Relaxed structures from a DFT study of N on O's site in amorphous In-Ga-Zn oxide (In:Ga:Zn = 1:3:2)

They can include metastable forms and reference structures, such as a clean host or a free molecule. Learned potentials proposed many of the starting structures, and made any amorphous part.

A periodic cell (Ga36In12NO95Zn24, charge +1), relaxed in r2SCAN:
168
Lattice="12.777 0 0 0 12.777 0 0 0 12.777" pbc="T T T"
O 10.375 1.116 0.296
Ga 6.797 2.491 0.316
O 2.755 7.264 0.423
O 0.404 9.454 0.401
O 8.698 11.262 0.403
O 0.549 12.66 0.358
Ga 2.421 5.254 0.808
O 5.142 8.475 0.854
O 3.054 10.212 0.944
O 3.599 0.957 1.033
O 1.504 3.134 1.092
O 9.778 6.347 1.221
Zn 1.163 11.002 1.216
O 5.752 11.451 1.235
Ga 7.383 12.259 1.309
Zn 1.657 1.089 1.421
Zn 8.259 5.099 1.396
In 11.744 5.722 1.428
Ga 6.809 7.872 1.622
In 9.89 9.812 1.641
O 6.615 6.027 1.668
O 3.835 4.675 1.796
Ga 3.492 8.64 1.815
Zn 11.419 0.511 1.889
Zn 4.186 2.739 1.894
O 1.01 5.679 1.97
O 6.177 2.504 2.057
O 11.361 11.344 2.144
In 3.968 11.926 2.237
O 8.118 8.956 2.51
Ga 0.493 3.385 2.642
O 11.515 4.011 2.707
O 0.243 1.512 2.778
O 8.608 3.805 2.77
O 1.894 12.034 2.804
O 7.944 12.063 3.005
In 5 5.89 3.084
O 3.331 7.391 3.147
O 11.151 8.928 3.192
O 10.217 1.217 3.268
Ga 10.117 2.991 3.398
Ga 7.037 3.197 3.538
O 6.067 7.829 3.546
O 3.656 10.072 3.485
O 3.438 2.365 3.703
Ga 11.765 10.6 3.783
O 5.094 12.562 3.894
In 1.557 6.344 3.978
O 12.178 6.459 4.108
O 1.125 4.073 4.231
Ga 6.643 11.726 4.236
O 6.009 4.518 4.302
Zn 9.295 12.762 4.342
Zn 0.951 0.773 4.362
Zn 4.585 8.73 4.441
Ga 7.584 8.652 4.388
Ga 2.316 11.002 4.427
O 0.599 10.307 4.626
Ga 10.845 7.863 4.688
Ga 2.891 3.722 4.757
O 7.735 2.245 4.945
O 3.491 5.444 4.948
Zn 4.181 1.093 4.963
O 10.589 11.415 4.99
O 10.353 3.525 5.189
Ga 11.491 5.051 5.162
O 9.23 8.894 5.178
O 6.584 10.113 5.174
O 2.456 0.02 5.324
O 10.078 6.285 5.343
O 7.704 12.408 5.651
O 1.577 7.289 5.849
O 12.591 1.375 5.855
O 7.245 7.308 5.995
Zn 6.272 5.094 6.066
Zn 0.745 8.991 6.113
Ga 8.798 3.211 6.163
O 4.494 8.144 6.231
O 2.82 10.487 6.218
O 5.274 1.926 6.324
O 11.477 8.805 6.316
Ga 10.104 10.209 6.322
O 2.475 3.176 6.482
Ga 6.922 1.123 6.562
Ga 0.644 2.872 6.611
O 12.476 4.478 6.647
Ga 8.803 6.484 6.603
O 8.066 4.782 6.746
In 3.225 6.476 6.878
Ga 7.056 10.94 6.963
Ga 2.455 12.141 7.135
Ga 11.976 0.415 7.337
Ga 6.054 7.836 7.284
O 8.299 1.985 7.444
Ga 3.792 9.527 7.462
Zn 4.002 2.613 7.599
O 5.281 5.921 7.557
O 8.713 10.383 7.633
O 11.126 11.476 7.706
O 5.78 9.715 7.813
O 0.755 12.214 7.822
O 6.379 12.464 7.816
O 3.236 0.809 8.084
O 9.543 7.153 8.108
O 0.926 9.262 8.059
Zn 11.259 8.003 8.171
Zn 0.328 5.186 8.293
O 0.501 2.225 8.352
O 10.816 1.32 8.455
O 3.253 8.091 8.482
O 2.138 5.798 8.644
Ga 12.703 10.703 8.592
O 3.44 11.024 8.64
Zn 4.749 12.503 8.806
O 6.615 7.619 9.137
Ga 1.491 7.718 9.073
Zn 8.937 1.539 9.191
O 4.41 3.61 9.248
O 12.497 6.871 9.175
Zn 1.943 1.494 9.336
Ga 5.769 5.867 9.395
O 11.377 9.574 9.425
In 9.759 10.972 9.423
Ga 11.697 2.548 9.497
Zn 8.463 6.844 9.619
O 7.405 5.167 9.81
Zn 5.832 9.351 9.775
O 12.531 4.175 9.901
O 7.273 2.367 10.22
Zn 3.106 4.941 10.18
O 5.099 0.751 10.427
Ga 5.46 2.617 10.361
O 9.916 3.054 10.37
In 2.572 10.376 10.449
O 0.623 11.269 10.393
O 8.761 12.625 10.353
Ga 8.265 3.874 10.725
O 4.626 6.003 10.776
O 1.381 8.567 10.778
Zn 6.857 0.008 10.895
In 11.663 5.752 10.918
O 4.268 9.117 10.944
O 12.428 1.649 10.98
O 9.634 6.204 11.047
O 6.461 10.791 11.019
O 2.406 1.884 11.116
O 9.303 9.476 11.088
O 11.048 11.708 11.338
In 12.036 9.694 11.44
Ga 12.639 12.684 11.47
O 3.459 11.857 11.641
O 2.011 4.936 11.792
Ga 3.779 0.914 11.912
In 0.81 3.22 11.863
Zn 4.412 7.422 11.99
Zn 7.719 9.823 12.087
Ga 9.565 12.586 12.112
O 5.161 2.645 12.2
N 10.203 9.015 12.234
Zn 10.332 2.877 12.385
O 12.397 6.914 12.481
Ga 9.36 7.322 12.495
Ga 1.169 7.892 12.539
In 4.833 10.45 12.463
O 8.192 3.691 12.616
O 11.702 4.224 12.563
O 7.43 0.757 12.744
O 7.625 7.99 12.664

A periodic cell (Ga36In12NO95Zn24, charge +1), relaxed in HSE06:
168
Lattice="12.777 0 0 0 12.777 0 0 0 12.777" pbc="T T T"
O 10.358 1.107 0.302
Ga 6.771 2.493 0.323
O 2.76 7.261 0.4
O 0.42 9.45 0.381
O 8.699 11.277 0.415
O 0.568 12.642 0.353
Ga 2.416 5.266 0.807
O 5.159 8.464 0.838
O 3.079 10.186 0.947
O 3.603 0.935 1.041
O 1.478 3.112 1.109
O 9.811 6.333 1.195
Zn 1.209 10.99 1.187
O 5.751 11.435 1.224
Ga 7.373 12.26 1.309
Zn 8.271 5.103 1.376
In 11.763 5.685 1.381
Zn 1.658 1.057 1.453
Ga 6.826 7.879 1.618
In 9.888 9.818 1.647
O 6.628 6.039 1.664
O 3.831 4.68 1.78
Ga 3.512 8.61 1.792
Zn 11.38 0.512 1.913
Zn 4.173 2.735 1.9
O 1.01 5.727 1.954
O 6.167 2.534 2.065
O 11.316 11.346 2.17
In 3.98 11.898 2.236
O 8.128 8.967 2.509
Ga 0.471 3.342 2.652
O 11.511 3.988 2.657
O 0.232 1.479 2.804
O 8.601 3.827 2.774
O 1.922 12.019 2.785
In 5.012 5.885 3.045
O 7.923 12.083 3.006
O 3.356 7.365 3.124
O 11.143 8.928 3.201
O 10.2 1.244 3.29
Ga 10.106 3.017 3.401
Ga 7.03 3.23 3.539
O 6.08 7.839 3.538
O 3.643 10.055 3.49
O 3.432 2.381 3.709
Ga 11.749 10.595 3.794
O 5.08 12.541 3.892
In 1.556 6.334 3.972
O 1.114 4.082 4.203
O 12.192 6.452 4.151
Ga 6.641 11.741 4.245
O 6.003 4.555 4.294
Zn 9.292 12.761 4.34
Zn 0.915 0.761 4.404
Zn 4.563 8.691 4.423
Ga 7.582 8.668 4.38
Ga 2.315 11.001 4.419
O 0.59 10.335 4.623
Ga 10.854 7.856 4.689
Ga 2.863 3.724 4.761
Zn 4.17 1.089 4.942
O 7.719 2.289 4.952
O 3.458 5.439 4.968
O 10.572 11.404 5.001
O 10.351 3.549 5.187
Ga 11.496 5.061 5.198
O 9.224 8.871 5.184
O 6.616 10.133 5.183
O 2.439 0.009 5.318
O 10.087 6.291 5.356
O 7.697 12.434 5.648
O 1.608 7.323 5.81
O 12.568 1.37 5.89
Zn 6.296 5.157 6.05
O 7.236 7.308 6
Zn 0.742 9.001 6.102
Ga 8.792 3.235 6.162
O 4.5 8.153 6.23
O 2.817 10.492 6.218
O 5.267 1.901 6.315
O 11.47 8.811 6.311
Ga 10.091 10.192 6.318
O 2.451 3.139 6.468
Ga 6.922 1.138 6.564
Ga 0.632 2.854 6.647
Ga 8.808 6.511 6.599
O 12.486 4.466 6.66
O 8.077 4.807 6.746
In 3.223 6.498 6.868
Ga 7.064 10.952 6.963
Ga 2.445 12.135 7.128
Ga 6.052 7.848 7.286
Ga 11.97 0.407 7.367
O 8.303 1.999 7.436
Ga 3.795 9.534 7.452
Zn 3.993 2.596 7.577
O 5.279 5.939 7.564
O 8.722 10.403 7.636
O 11.131 11.477 7.731
O 5.784 9.721 7.809
O 0.754 12.209 7.827
O 6.388 12.467 7.815
O 3.235 0.789 8.073
O 9.542 7.184 8.099
O 0.901 9.258 8.053
Zn 11.268 8.017 8.181
Zn 0.338 5.189 8.301
O 0.504 2.212 8.382
O 10.82 1.325 8.473
O 3.242 8.103 8.46
O 2.145 5.814 8.63
Ga 12.707 10.703 8.607
O 3.44 11.015 8.641
Zn 4.752 12.499 8.799
O 6.63 7.63 9.132
Ga 1.491 7.726 9.064
Zn 8.934 1.538 9.185
O 12.505 6.874 9.17
Zn 1.962 1.472 9.339
O 4.362 3.553 9.253
Ga 5.793 5.896 9.389
O 11.379 9.584 9.448
In 9.772 10.979 9.423
Ga 11.699 2.546 9.514
Zn 8.485 6.826 9.611
O 7.413 5.169 9.82
Zn 5.837 9.361 9.77
O 12.51 4.179 9.888
O 7.241 2.356 10.201
Zn 3.117 4.937 10.167
O 5.086 0.725 10.441
Ga 5.43 2.588 10.363
O 9.891 3.05 10.373
In 2.58 10.371 10.441
O 0.635 11.273 10.394
O 8.77 12.613 10.362
Ga 8.229 3.844 10.725
O 4.638 5.997 10.754
O 1.401 8.571 10.765
Zn 6.86 0.004 10.918
In 11.673 5.753 10.902
O 4.274 9.118 10.938
O 12.409 1.661 11.012
O 9.676 6.261 11.038
O 6.462 10.781 11.033
O 2.379 1.834 11.135
O 9.338 9.521 11.138
O 11.071 11.722 11.336
In 12.036 9.718 11.453
Ga 12.661 12.692 11.474
O 3.452 11.831 11.651
O 2.03 4.899 11.797
Ga 3.767 0.888 11.926
In 0.823 3.204 11.881
Zn 4.413 7.419 11.968
Zn 7.731 9.832 12.101
Ga 9.583 12.565 12.113
O 5.144 2.629 12.196
N 10.214 9.056 12.257
Zn 10.354 2.853 12.354
O 11.716 4.213 12.533
O 12.418 6.897 12.456
Ga 9.399 7.347 12.498
Ga 1.173 7.891 12.517
In 4.833 10.439 12.456
O 8.153 3.69 12.607
O 7.661 7.999 12.676
O 7.397 0.761 12.759

A periodic cell (Ga36In12NO95Zn24, net moment 1 μB), relaxed in r2SCAN:
168
Lattice="12.777 0 0 0 12.777 0 0 0 12.777" pbc="T T T"
N 10.361 9.014 0.09
O 10.345 1.189 0.311
Ga 6.833 2.539 0.317
O 2.789 7.2 0.282
O 0.565 9.49 0.28
O 8.777 11.263 0.3
O 0.588 12.654 0.373
O 5.176 8.37 0.732
Ga 2.389 5.176 0.798
O 3.617 0.904 1.027
O 1.474 3.192 1.099
O 3.177 10.147 1.125
Zn 1.345 11.008 1.157
Ga 7.434 12.217 1.232
Zn 8.253 5.085 1.327
O 9.782 6.288 1.256
O 5.806 11.411 1.292
In 11.759 5.723 1.371
Zn 1.689 1.076 1.477
Ga 6.818 7.868 1.589
Ga 3.507 8.418 1.598
O 6.631 6.024 1.658
Zn 4.246 2.754 1.797
O 3.814 4.697 1.826
Zn 11.413 0.563 1.871
O 1.014 5.839 1.906
In 9.834 9.924 1.954
O 6.213 2.478 2.052
O 11.33 11.439 2.258
In 4.053 11.928 2.327
O 8.07 8.951 2.543
O 11.52 4.018 2.644
Ga 0.466 3.359 2.654
O 8.607 3.813 2.724
O 0.262 1.508 2.799
O 1.946 12.074 2.836
O 8.08 11.956 2.925
In 5.029 5.888 3.115
O 3.313 7.484 3.132
O 10.227 1.271 3.268
O 11.296 9.008 3.291
Ga 10.12 3.042 3.366
Ga 7.057 3.196 3.508
O 6.029 7.825 3.52
O 3.417 2.368 3.627
O 5.271 0.035 3.828
O 3.86 10.35 3.764
Ga 11.868 10.701 3.852
In 1.542 6.405 3.955
Ga 6.7 11.768 4.133
O 1.128 4.152 4.16
O 12.177 6.482 4.152
Zn 9.345 0.016 4.33
O 5.986 4.455 4.28
Zn 1.055 0.765 4.36
Zn 4.522 8.717 4.378
Ga 7.574 8.671 4.381
Ga 2.386 11.077 4.533
Ga 2.883 3.761 4.649
Ga 10.874 7.903 4.732
O 0.664 10.411 4.714
O 7.78 2.284 4.936
O 3.488 5.481 4.866
Zn 4.234 1.202 4.953
O 9.288 9.039 5.012
O 6.599 10.182 5.107
O 10.714 11.565 5.089
O 10.37 3.573 5.16
Ga 11.491 5.099 5.206
O 2.564 0.066 5.397
O 10.077 6.329 5.405
O 7.71 12.497 5.57
O 1.636 7.353 5.829
O 12.659 1.337 5.854
O 7.35 7.46 5.943
Ga 8.851 3.24 6.155
Zn 6.061 4.501 6.174
O 4.556 8.151 6.228
Zn 0.798 9.058 6.18
O 5.37 2.247 6.279
Ga 10.109 10.241 6.261
O 2.733 10.47 6.339
O 2.49 3.166 6.366
O 11.47 8.844 6.351
Ga 6.943 1.219 6.503
Ga 0.682 2.835 6.629
O 12.494 4.438 6.631
Ga 8.736 6.428 6.63
O 7.968 4.751 6.682
Ga 7.011 11.072 6.837
In 3.28 6.473 6.857
Ga 6.171 8.088 7.144
Ga 11.926 0.275 7.215
Ga 2.431 12.157 7.231
O 8.341 2.008 7.434
O 8.647 10.464 7.418
Zn 3.979 2.682 7.543
Ga 3.835 9.56 7.501
O 5.064 5.407 7.558
O 6.297 12.591 7.693
O 5.811 9.862 7.785
O 11.059 11.42 7.791
O 0.689 12.156 7.807
O 3.294 0.831 8.062
O 9.511 7.117 8.105
O 0.805 9.249 8.136
Zn 11.2 8.023 8.197
O 10.91 1.382 8.297
Zn 0.293 5.157 8.286
O 0.685 2.354 8.413
O 3.213 8.105 8.421
O 2.093 5.809 8.593
Ga 12.614 10.691 8.722
O 3.467 11.061 8.69
O 6.463 7.567 8.882
Zn 4.772 12.55 8.865
Ga 1.455 7.673 9.011
Zn 9.051 1.503 9.13
O 12.451 6.854 9.132
Ga 5.808 5.848 9.229
In 9.508 10.83 9.311
Zn 2.227 1.791 9.377
Ga 11.803 2.509 9.415
O 3.918 3.268 9.417
O 11.234 9.554 9.598
Zn 8.436 7.235 9.691
O 7.469 5.317 9.803
Zn 6.21 9.458 9.787
O 12.448 4.184 9.892
Zn 3.029 4.969 10.132
O 8.3 9.286 10.094
O 7.038 2.408 10.153
O 9.802 3.015 10.286
O 8.784 12.656 10.301
In 2.608 10.219 10.404
O 0.637 11.208 10.422
Ga 5.243 2.621 10.527
O 4.963 0.725 10.6
Ga 8.139 3.85 10.595
O 4.653 5.887 10.634
O 1.541 8.42 10.722
Zn 6.859 0.118 10.938
In 11.583 5.787 10.86
O 4.468 9.113 10.85
O 12.317 1.643 10.987
O 9.67 6.482 11.053
O 6.469 10.97 11.173
O 2.211 1.669 11.264
O 11.093 11.759 11.389
Ga 12.744 12.692 11.444
In 11.862 9.783 11.611
O 1.976 4.872 11.774
Zn 4.455 7.382 11.761
O 3.33 11.63 11.751
Ga 3.576 0.651 11.945
In 0.713 3.202 11.877
Zn 7.972 9.854 11.921
Ga 9.618 12.657 12.064
O 5.184 2.867 12.333
Zn 10.237 2.922 12.3
O 12.356 6.952 12.421
Ga 1.166 7.849 12.448
O 8.212 3.71 12.528
O 11.647 4.247 12.513
In 4.907 10.379 12.49
Ga 9.42 7.4 12.614
O 7.698 8.086 12.678
O 7.463 0.802 12.752

A periodic cell (Ga36In12NO95Zn24, net moment 1 μB), relaxed in HSE06:
168
Lattice="12.777 0 0 0 12.777 0 0 0 12.777" pbc="T T T"
N 10.385 9.014 0.107
O 10.329 1.183 0.317
Ga 6.817 2.543 0.326
O 2.779 7.193 0.267
O 0.556 9.481 0.257
O 8.775 11.266 0.297
O 0.619 12.643 0.362
O 5.184 8.357 0.718
Ga 2.383 5.172 0.792
O 3.627 0.887 1.023
O 1.468 3.171 1.112
O 3.183 10.114 1.103
Zn 1.36 10.991 1.13
O 9.811 6.27 1.239
Ga 7.421 12.204 1.226
Zn 8.264 5.086 1.337
O 5.803 11.379 1.271
In 11.776 5.684 1.351
Zn 1.698 1.04 1.512
Ga 6.827 7.875 1.582
Ga 3.516 8.393 1.577
O 6.643 6.037 1.653
Zn 4.236 2.744 1.805
O 3.819 4.699 1.802
Zn 11.375 0.563 1.895
O 1.016 5.827 1.906
In 9.823 9.917 1.95
O 6.209 2.534 2.064
O 11.295 11.433 2.267
In 4.05 11.88 2.3
O 8.069 8.956 2.549
O 11.524 3.998 2.637
Ga 0.466 3.336 2.664
O 8.609 3.833 2.75
O 0.257 1.488 2.82
O 1.964 12.051 2.802
O 8.057 11.959 2.918
In 5.026 5.888 3.067
O 3.326 7.449 3.103
O 10.212 1.287 3.294
O 11.263 9.002 3.294
Ga 10.115 3.056 3.388
Ga 7.053 3.228 3.528
O 6.029 7.821 3.515
O 3.415 2.382 3.628
O 3.827 10.318 3.75
O 5.248 12.759 3.785
Ga 11.84 10.687 3.851
In 1.547 6.382 3.951
Ga 6.689 11.757 4.129
O 1.13 4.144 4.156
O 12.192 6.469 4.17
Zn 9.324 0.008 4.323
O 6.007 4.524 4.281
Zn 0.998 0.767 4.406
Zn 4.504 8.693 4.367
Ga 7.558 8.655 4.382
Ga 2.368 11.076 4.51
Ga 2.877 3.753 4.669
Ga 10.887 7.886 4.729
O 0.645 10.427 4.696
Zn 4.213 1.153 4.907
O 3.473 5.473 4.881
O 7.765 2.32 4.95
O 9.264 8.96 5.046
O 6.615 10.178 5.109
O 10.662 11.521 5.066
O 10.367 3.582 5.176
Ga 11.504 5.093 5.224
O 2.522 0.048 5.381
O 10.104 6.324 5.42
O 7.677 12.505 5.561
O 1.652 7.374 5.791
O 12.63 1.344 5.899
O 7.311 7.406 5.953
Zn 6.168 4.846 6.12
O 5.319 2.084 6.248
Ga 8.836 3.254 6.167
O 4.551 8.161 6.225
Zn 0.797 9.067 6.165
Ga 10.088 10.208 6.242
O 11.469 8.849 6.332
O 2.719 10.474 6.329
O 2.478 3.141 6.372
Ga 6.932 1.212 6.515
O 12.51 4.44 6.64
Ga 8.78 6.482 6.642
Ga 0.677 2.833 6.66
O 8.029 4.796 6.718
In 3.263 6.497 6.848
Ga 7.014 11.072 6.839
Ga 6.151 8.077 7.157
Ga 2.416 12.15 7.22
Ga 11.924 0.294 7.276
O 8.332 2.012 7.43
O 8.655 10.471 7.408
Zn 3.999 2.634 7.508
O 5.1 5.527 7.548
Ga 3.829 9.567 7.484
O 6.346 12.571 7.744
O 5.804 9.859 7.771
O 11.062 11.432 7.802
O 0.687 12.157 7.818
O 3.28 0.804 8.062
O 9.53 7.192 8.105
O 0.758 9.233 8.126
Zn 11.243 8.056 8.21
O 10.899 1.391 8.34
Zn 0.297 5.165 8.299
O 0.674 2.348 8.436
O 3.192 8.118 8.394
O 2.1 5.819 8.583
Ga 12.614 10.698 8.73
O 3.46 11.048 8.682
Zn 4.772 12.541 8.85
O 6.486 7.597 8.898
Ga 1.456 7.681 9.01
Zn 9.025 1.526 9.144
O 12.463 6.857 9.149
Ga 5.829 5.884 9.245
In 9.51 10.845 9.292
Zn 2.237 1.786 9.371
Ga 11.796 2.517 9.447
O 3.946 3.257 9.383
O 11.235 9.585 9.618
Zn 8.462 7.266 9.697
O 7.477 5.336 9.824
Zn 6.214 9.475 9.775
O 12.43 4.194 9.887
O 7.043 2.423 10.148
Zn 3.043 4.951 10.117
O 8.319 9.319 10.093
O 9.791 3.031 10.303
O 8.796 12.649 10.314
In 2.614 10.231 10.401
O 0.648 11.217 10.419
Ga 5.248 2.605 10.516
O 4.967 0.716 10.596
Ga 8.129 3.862 10.613
O 4.652 5.891 10.62
O 1.569 8.429 10.712
O 4.463 9.116 10.842
In 11.592 5.783 10.864
Zn 6.862 0.106 10.955
O 12.329 1.65 11.008
O 9.701 6.508 11.052
O 6.46 10.961 11.173
O 2.223 1.664 11.257
O 11.118 11.774 11.41
Ga 12.765 12.698 11.448
In 11.853 9.811 11.619
Zn 4.438 7.384 11.744
O 3.34 11.625 11.748
O 1.993 4.835 11.773
Ga 3.581 0.646 11.946
In 0.729 3.183 11.898
Zn 7.967 9.859 11.916
Ga 9.63 12.646 12.067
O 5.187 2.863 12.315
Zn 10.234 2.916 12.302
O 12.383 6.919 12.418
Ga 1.164 7.852 12.426
O 8.199 3.708 12.538
O 11.662 4.229 12.506
In 4.903 10.364 12.475
Ga 9.445 7.399 12.621
O 7.733 8.097 12.691
O 7.43 0.802 12.771

A periodic cell (Ga36In12NO95Zn24, charge -1), relaxed in r2SCAN:
168
Lattice="12.777 0 0 0 12.777 0 0 0 12.777" pbc="T T T"
O 10.34 1.207 0.313
Ga 6.756 2.533 0.282
O 2.779 7.215 0.298
O 0.521 9.507 0.274
O 8.801 11.374 0.371
O 0.553 12.668 0.4
Ga 2.4 5.222 0.802
O 5.16 8.379 0.764
O 3.615 0.95 1.107
O 1.494 3.187 1.117
O 3.137 10.157 1.065
Zn 1.267 11.004 1.204
Ga 7.432 12.25 1.241
Zn 8.244 5.069 1.33
O 9.787 6.25 1.253
In 11.768 5.721 1.355
O 5.805 11.427 1.356
Zn 1.68 1.079 1.463
Ga 6.827 7.826 1.542
Ga 3.488 8.453 1.616
O 6.619 5.987 1.706
O 3.813 4.707 1.834
In 9.888 9.833 1.815
Zn 11.428 0.528 1.852
Zn 4.182 2.761 1.917
O 1.013 5.815 1.929
O 6.16 2.548 2.025
O 11.375 11.389 2.211
In 4.009 11.926 2.309
O 8.076 8.929 2.493
O 11.521 4.016 2.637
Ga 0.472 3.371 2.659
O 8.612 3.775 2.71
O 0.267 1.518 2.808
O 1.905 12.054 2.842
O 8.029 12.045 2.95
In 5.019 5.9 3.138
O 3.3 7.487 3.136
O 10.267 1.247 3.27
O 11.287 8.963 3.256
Ga 10.133 3.018 3.35
Ga 7.046 3.212 3.492
O 6.026 7.827 3.522
O 3.38 2.383 3.705
O 3.803 10.315 3.716
Ga 11.849 10.657 3.824
O 5.197 0.015 3.864
In 1.538 6.416 3.965
Ga 6.66 11.786 4.127
O 1.097 4.161 4.188
O 12.179 6.478 4.176
O 5.977 4.455 4.292
Ga 7.577 8.674 4.337
Zn 9.339 12.769 4.304
Zn 1.003 0.772 4.381
Zn 4.54 8.738 4.382
Ga 2.358 11.065 4.529
Ga 2.843 3.782 4.706
Ga 10.855 7.885 4.717
O 0.647 10.367 4.703
O 7.76 2.29 4.92
O 3.48 5.489 4.882
Zn 4.198 1.189 4.998
O 9.282 9.027 4.994
O 10.372 3.559 5.146
O 6.589 10.181 5.081
O 10.705 11.533 5.05
Ga 11.488 5.088 5.213
O 2.512 0.06 5.397
O 10.055 6.307 5.379
O 7.703 12.497 5.557
O 1.627 7.341 5.847
O 12.62 1.342 5.887
O 7.356 7.473 5.942
Ga 8.847 3.238 6.136
Zn 6.059 4.493 6.186
O 4.557 8.166 6.223
Zn 0.77 9.037 6.179
Ga 10.107 10.233 6.244
O 5.362 2.25 6.288
O 11.454 8.826 6.338
O 2.755 10.481 6.335
O 2.45 3.197 6.417
Ga 6.946 1.222 6.484
Ga 8.735 6.431 6.628
Ga 0.648 2.828 6.675
O 12.458 4.432 6.67
O 7.969 4.748 6.678
Ga 7.014 11.076 6.814
In 3.288 6.488 6.871
Ga 6.176 8.124 7.129
Ga 2.411 12.148 7.23
Ga 11.91 0.289 7.272
O 8.361 1.992 7.405
O 8.65 10.471 7.393
Zn 3.96 2.683 7.54
Ga 3.836 9.571 7.525
O 5.058 5.398 7.564
O 6.296 12.595 7.657
O 5.809 9.891 7.784
O 11.06 11.417 7.79
O 0.678 12.15 7.813
O 3.282 0.826 8.041
O 9.552 7.085 8.099
O 0.795 9.242 8.123
Zn 11.222 8.033 8.207
Zn 0.316 5.193 8.287
O 10.887 1.383 8.36
O 0.678 2.293 8.439
O 3.234 8.095 8.413
O 2.113 5.819 8.616
O 3.441 11.059 8.708
Ga 12.636 10.69 8.757
Zn 4.77 12.517 8.807
O 6.428 7.591 8.858
Ga 1.488 7.713 9.039
Zn 8.986 1.573 9.17
Ga 5.799 5.883 9.226
O 12.482 6.877 9.159
In 9.511 10.828 9.298
Zn 2.231 1.739 9.403
O 3.952 3.268 9.397
Ga 11.806 2.515 9.452
O 11.258 9.568 9.599
Zn 8.468 7.231 9.688
O 7.478 5.392 9.781
Zn 6.269 9.435 9.826
O 12.499 4.183 9.887
O 8.314 9.244 10.006
O 7.136 2.546 10.068
Zn 3.06 4.959 10.139
O 9.837 3.075 10.315
O 8.79 12.665 10.302
Ga 5.348 2.579 10.379
O 0.697 11.258 10.423
O 5.107 0.693 10.469
In 2.656 10.34 10.526
Ga 8.2 3.98 10.624
O 4.666 5.906 10.653
O 1.615 8.482 10.731
In 11.619 5.772 10.861
O 4.483 9.156 10.869
O 12.357 1.649 11.014
Zn 6.883 12.747 10.968
O 9.664 6.333 11.054
O 2.29 1.676 11.285
O 6.624 10.848 11.275
O 11.114 11.765 11.379
Ga 12.759 12.681 11.454
In 11.734 9.727 11.676
O 2.015 4.871 11.784
Zn 4.469 7.418 11.767
O 3.524 11.773 11.791
In 0.773 3.193 11.885
Zn 8.249 9.721 11.944
Ga 3.789 0.836 11.992
Ga 9.64 12.653 12.069
O 5.084 2.623 12.216
Zn 10.288 2.918 12.292
O 12.41 6.929 12.409
Ga 1.176 7.895 12.427
O 8.12 3.735 12.529
O 11.692 4.235 12.516
In 4.995 10.379 12.525
Ga 9.396 7.335 12.588
O 7.604 7.896 12.596
O 7.386 0.816 12.736
N 10.077 9.055 12.66
